Relaxed surfaces of Ge34Sb5 (P-1)

Miller indices refer to the conventional cell with roughly a = 6.9 Å, b = 8.0 Å, c = 35.3 Å, alpha = 90.0°, beta = 88.4°, gamma = 73.2°. A slab's termination, or an adsorbate's site, needn't be the most stable one. Unless it was free, the lattice is the bulk crystal's, which may come from another functional.

A (001) slab (68 Ge and 10 Sb atoms), relaxed in r2SCAN+rVV10:
78
Lattice="6.9203 0 0 2.3069 7.6898 0 0 0 47.3248" pbc="T T F"
Ge 2.079 6.17 6.885
Sb 4.516 4.909 7.191
Sb 3.363 0.934 7.286
Ge 0.784 0.645 7.695
Ge 4.288 2.868 8.852
Ge 5.648 6.529 8.934
Ge 6.632 2.177 9.239
Ge 8.028 5.956 9.186
Ge 7.94 3.863 10.486
Sb 6.497 0.121 10.96
Ge 3.283 3.095 11.067
Ge 4.513 7.058 11.056
Ge 3.631 0.971 12.288
Ge 4.457 4.909 12.262
Ge 6.772 4.182 12.637
Sb 6.648 1.812 13.848
Sb 7.975 6.226 13.852
Ge 2.334 1.36 14.384
Ge 3.421 5.205 14.473
Ge 4.532 6.998 15.744
Ge 3.359 3.12 15.761
Ge 5.681 2.474 16.228
Ge 6.82 6.29 16.238
Ge 5.676 0.365 17.488
Ge 6.85 4.199 17.504
Ge 2.231 3.491 17.905
Ge 3.374 7.347 17.885
Ge 2.221 1.396 19.18
Ge 3.378 5.253 19.173
Ge 4.528 0.705 19.623
Ge 5.682 4.556 19.623
Ge 5.68 2.457 20.894
Ge 6.837 6.301 20.898
Ge 1.068 1.754 21.315
Ge 2.226 5.599 21.313
Ge 2.221 3.504 22.594
Ge 3.374 7.35 22.595
Ge 4.529 2.806 23.025
Ge 5.681 6.651 23.026
Ge 4.527 0.71 24.299
Ge 5.68 4.555 24.299
Ge 6.835 0.011 24.73
Ge 7.987 3.857 24.731
Ge 1.063 1.762 26.012
Ge 2.22 5.607 26.009
Ge 3.371 1.06 26.427
Ge 4.528 4.904 26.431
Ge 4.527 2.805 27.702
Ge 5.681 6.656 27.701
Ge 7.988 5.965 28.144
Ge 6.83 2.108 28.152
Ge 6.835 0.014 29.44
Ge 7.977 3.87 29.419
Ge 3.359 3.163 29.821
Ge 4.533 6.996 29.836
Ge 3.389 1.071 31.087
Ge 4.527 4.887 31.097
Ge 5.676 0.363 31.581
Ge 6.85 4.241 31.563
Ge 6.788 2.156 32.852
Ge 7.875 6.001 32.941
Sb 2.233 1.135 33.473
Sb 3.561 5.549 33.477
Ge 3.437 3.179 34.687
Ge 6.578 6.39 35.037
Ge 5.752 2.452 35.063
Ge 5.695 0.303 36.268
Ge 6.926 4.266 36.258
Sb 3.711 7.24 36.365
Ge 2.268 3.498 36.839
Ge 2.18 1.405 38.139
Ge 3.577 5.184 38.085
Ge 4.561 0.832 38.39
Ge 5.921 4.493 38.473
Ge 2.505 6.716 39.63
Sb 6.845 6.427 40.038
Sb 5.693 2.452 40.134
Ge 1.209 1.191 40.44
